Relaxed structures from a DFT study of B on Si's site next to Mg on Si's site in SiO2 (P3221)

They can include metastable forms, forms that only their symmetry keeps from distorting, and reference structures, such as a clean host or a free molecule. Many lattices were held, and may come from another functional. Learned potentials proposed many of the starting structures, and made any amorphous part.

A supercell with the defect (1 B, 1 Mg, 48 O and 22 Si atoms, charge -1), relaxed in r2SCAN:
72
Lattice="0 -8.5203 -5.416 0 8.5203 -5.416 9.8384 0 -5.416" pbc="T T T"
Si 8.692 1.956 -14.271
O 7.977 0.639 -13.649
O 6.182 -1.184 -13.2
O 8.562 3.184 -13.192
Si 9.633 -4.084 -12.657
Si 9.612 4.292 -12.671
Si 7.049 0.001 -12.516
O 8.63 -2.881 -12.17
O 6.065 1.117 -11.888
O 8.735 5.434 -11.939
O 3.385 -0.846 -11.673
O 7.961 -0.546 -11.296
O 5.489 3.598 -11.335
Si 3.788 -2.168 -10.893
Si 8.639 -1.947 -10.854
Si 8.674 6.579 -10.808
Si 6.054 2.224 -10.708
O 7.786 -6.157 -10.167
O 5.235 -1.975 -10.198
O 7.53 2.495 -10.118
O 7.736 -2.592 -9.668
O 2.729 -2.532 -9.736
O 7.669 6.109 -9.63
O 5.089 1.675 -9.541
O 0.356 1.7 -9.208
Si 1.295 -2.193 -9.087
Si 6.284 -2.328 -9.025
Si 8.648 2.109 -9.007
Si 6.194 6.262 -8.995
O 0.66 -3.547 -8.514
B 4.171 1.752 -8.541
O 5.705 4.833 -8.419
O 3.345 0.692 -8.335
O 8.249 0.687 -8.349
O 5.862 -3.664 -8.232
O 3.878 -5.335 -7.989
O 6.337 -1.088 -7.984
O 1.46 -1.092 -7.921
O 8.696 3.241 -7.862
O 4.023 2.88 -7.783
Si 7.255 0.027 -7.268
Si 4.767 -4.26 -7.205
Si 2.342 0.058 -7.226
Si 4.882 4.133 -7.22
O 3.842 -3.059 -6.662
O 6.292 1.155 -6.631
O 3.835 5.145 -6.552
O 1.365 1.123 -6.527
O 2.587 -7.023 -6.188
O 0.816 3.677 -6.18
O 3.26 -0.59 -6.054
O 8.118 -0.593 -6.066
O 5.914 3.651 -6.074
O 0.704 -4.488 -6.035
Si 1.295 2.323 -5.455
Si 3.738 -2 -5.443
Si 6.335 2.236 -5.416
Mg 1.152 -6.106 -5.288
O 5.184 -1.786 -4.752
O 0.268 -1.668 -4.829
O 2.76 2.552 -4.821
O 0.3 6.899 -4.81
O 2.701 -2.577 -4.35
O 5.247 1.785 -4.317
O 0.241 1.928 -4.3
Si 1.265 -2.236 -3.678
Si 3.781 2.021 -3.684
O 3.278 0.612 -3.101
O 0.646 -3.59 -3.042
O 1.474 -1.144 -2.526
Si 2.437 0.015 -1.834
O 1.2 1.007 -1.311

A supercell with the defect (1 B, 1 Mg, 48 O and 22 Si atoms, charge -1), relaxed in HSE06:
72
Lattice="0 -8.5203 -5.416 0 8.5203 -5.416 9.8384 0 -5.416" pbc="T T T"
Si 8.682 1.967 -14.27
O 7.971 0.656 -13.643
O 6.192 -1.177 -13.206
O 8.565 3.194 -13.194
Si 9.645 -4.088 -12.655
Si 9.619 4.289 -12.667
Si 7.056 0.001 -12.515
O 8.639 -2.897 -12.16
O 6.076 1.104 -11.869
O 8.748 5.426 -11.927
O 3.388 -0.852 -11.686
O 7.976 -0.557 -11.313
O 5.51 3.59 -11.348
Si 3.782 -2.166 -10.894
Si 8.636 -1.956 -10.855
Si 8.668 6.574 -10.807
Si 6.056 2.221 -10.705
O 7.77 -6.149 -10.157
O 5.217 -1.967 -10.185
O 7.522 2.496 -10.102
O 2.712 -2.52 -9.75
O 7.717 -2.586 -9.679
O 7.651 6.109 -9.642
O 5.076 1.688 -9.547
O 0.34 1.706 -9.213
Si 1.289 -2.182 -9.086
Si 6.275 -2.319 -9.025
Si 8.649 2.109 -9.006
Si 6.187 6.269 -8.995
O 0.669 -3.532 -8.502
B 4.169 1.766 -8.546
O 5.699 4.846 -8.412
O 3.35 0.706 -8.332
O 8.246 0.695 -8.343
O 5.859 -3.651 -8.229
O 3.892 -5.337 -7.985
O 6.339 -1.079 -7.989
O 1.467 -1.076 -7.931
O 8.717 3.242 -7.87
O 4.024 2.892 -7.792
Si 7.257 0.027 -7.268
Si 4.778 -4.263 -7.204
Si 2.354 0.06 -7.228
Si 4.882 4.136 -7.221
O 3.851 -3.075 -6.648
O 6.3 1.147 -6.62
O 1.386 1.121 -6.52
O 3.841 5.142 -6.539
O 2.571 -7.036 -6.196
O 0.816 3.665 -6.182
O 3.266 -0.606 -6.068
O 8.121 -0.606 -6.078
O 5.915 3.642 -6.087
O 0.716 -4.5 -6.041
Si 1.294 2.317 -5.452
Si 3.734 -2.01 -5.443
Si 6.329 2.235 -5.417
Mg 1.148 -6.114 -5.288
O 0.257 -1.68 -4.817
O 2.744 2.559 -4.799
O 0.281 6.904 -4.794
O 5.168 -1.782 -4.739
O 2.69 -2.585 -4.363
O 5.232 1.789 -4.331
O 0.229 1.916 -4.315
Si 1.265 -2.242 -3.678
Si 3.777 2.026 -3.68
O 3.282 0.617 -3.099
O 0.655 -3.589 -3.03
O 1.486 -1.145 -2.539
Si 2.442 0.009 -1.843
O 1.217 0.998 -1.308

A supercell with the defect (1 B, 1 Mg, 48 O and 22 Si atoms, charge -1), relaxed in PBEsol:
72
Lattice="0 -8.5203 -5.416 0 8.5203 -5.416 9.8384 0 -5.416" pbc="T T T"
Si 8.693 1.946 -14.265
O 7.965 0.614 -13.673
O 6.166 -1.202 -13.178
O 8.543 3.167 -13.166
Si 9.628 -4.076 -12.652
Si 9.606 4.288 -12.674
Si 7.041 -0.002 -12.513
O 8.619 -2.856 -12.191
O 8.725 5.452 -11.963
O 6.053 1.13 -11.897
O 3.372 -0.8 -11.63
O 7.964 -0.521 -11.279
O 5.5 3.623 -11.319
Si 3.792 -2.152 -10.894
Si 8.65 -1.934 -10.855
Si 8.683 6.585 -10.809
Si 6.065 2.235 -10.704
O 7.806 -6.144 -10.179
O 5.256 -1.961 -10.217
O 7.553 2.506 -10.126
O 2.753 -2.551 -9.718
O 7.761 -2.596 -9.658
O 7.693 6.098 -9.615
O 5.1 1.679 -9.53
O 0.369 1.686 -9.19
Si 1.304 -2.203 -9.087
Si 6.293 -2.332 -9.029
Si 8.659 2.107 -8.996
Si 6.205 6.252 -8.991
O 0.655 -3.568 -8.533
B 4.173 1.751 -8.535
O 8.258 0.666 -8.36
O 5.72 4.805 -8.431
O 5.873 -3.688 -8.254
O 3.345 0.681 -8.349
O 3.877 -5.357 -7.971
O 6.325 -1.099 -7.966
O 1.45 -1.105 -7.906
O 4.006 2.876 -7.768
O 8.684 3.231 -7.832
Si 7.252 0.029 -7.265
Si 4.773 -4.261 -7.209
Si 2.339 0.059 -7.224
Si 4.875 4.137 -7.218
O 3.84 -3.046 -6.687
O 6.282 1.176 -6.652
O 3.821 5.179 -6.585
O 1.35 1.13 -6.532
O 2.529 -6.988 -6.257
O 0.82 3.7 -6.165
O 0.703 -4.453 -6.013
O 3.265 -0.574 -6.039
O 8.114 -0.569 -6.04
O 5.896 3.672 -6.042
Si 1.306 2.333 -5.451
Si 3.747 -2 -5.445
Si 6.337 2.241 -5.412
Mg 1.115 -6.1 -5.292
O 5.205 -1.783 -4.761
O 0.291 -1.648 -4.838
O 2.788 2.565 -4.837
O 0.324 6.908 -4.827
O 2.719 -2.603 -4.346
O 5.268 1.753 -4.298
O 0.268 1.929 -4.275
Si 1.273 -2.255 -3.681
Si 3.787 2.003 -3.682
O 0.641 -3.625 -3.072
O 3.26 0.581 -3.127
O 1.472 -1.184 -2.496
Si 2.413 0.018 -1.834
O 1.145 1.014 -1.344

A supercell with the defect (1 B, 1 Mg, 48 O and 22 Si atoms, charge -1), relaxed in RPBE:
72
Lattice="0 -8.5203 -5.416 0 8.5203 -5.416 9.8384 0 -5.416" pbc="T T T"
Si 8.697 1.951 -14.283
O 7.983 0.596 -13.709
O 6.166 -1.202 -13.177
O 8.532 3.162 -13.164
Si 9.644 -4.08 -12.652
Si 9.604 4.286 -12.676
Si 7.059 0.003 -12.528
O 8.626 -2.865 -12.177
O 8.716 5.464 -11.983
O 6.075 1.152 -11.924
O 3.396 -0.8 -11.613
O 7.987 -0.505 -11.285
O 5.452 3.622 -11.299
Si 3.796 -2.169 -10.893
Si 8.667 -1.925 -10.847
Si 8.692 6.593 -10.816
Si 6.063 2.236 -10.706
O 7.809 -6.115 -10.199
O 5.274 -1.994 -10.23
O 7.551 2.544 -10.119
O 2.767 -2.567 -9.7
O 7.781 -2.591 -9.64
O 7.71 6.089 -9.613
O 5.11 1.625 -9.538
O 0.38 1.702 -9.195
Si 1.303 -2.216 -9.094
Si 6.298 -2.351 -9.021
Si 8.651 2.105 -8.986
Si 6.212 6.258 -9.001
O 0.634 -3.59 -8.571
B 4.148 1.734 -8.57
O 5.706 4.807 -8.455
O 3.314 0.664 -8.374
O 8.228 0.651 -8.378
O 5.882 -3.718 -8.248
O 3.825 -5.329 -7.984
O 1.425 -1.131 -7.887
O 6.296 -1.119 -7.946
O 3.954 2.889 -7.842
O 8.687 3.207 -7.792
Si 7.231 0.021 -7.262
Si 4.84 4.133 -7.252
Si 4.749 -4.258 -7.208
Si 2.314 0.052 -7.226
O 3.827 -3.022 -6.698
O 6.252 1.162 -6.643
O 3.782 5.172 -6.606
O 1.308 1.121 -6.542
O 2.579 -6.986 -6.195
O 0.811 3.707 -6.149
O 5.859 3.664 -6.067
O 0.77 -4.416 -6.036
O 8.119 -0.552 -6.035
O 3.258 -0.549 -6.03
Si 3.755 -1.98 -5.444
Si 6.328 2.246 -5.413
Si 1.293 2.323 -5.45
Mg 1.177 -6.042 -5.256
O 2.795 2.545 -4.866
O 5.229 -1.752 -4.785
O 0.312 -1.629 -4.827
O 0.345 6.919 -4.848
O 2.75 -2.593 -4.318
O 5.28 1.763 -4.267
O 0.27 1.914 -4.256
Si 1.288 -2.248 -3.662
Si 3.78 2.006 -3.681
O 0.662 -3.641 -3.076
O 3.263 0.581 -3.111
O 1.46 -1.181 -2.462
Si 2.421 0.024 -1.805
O 1.168 1.033 -1.303
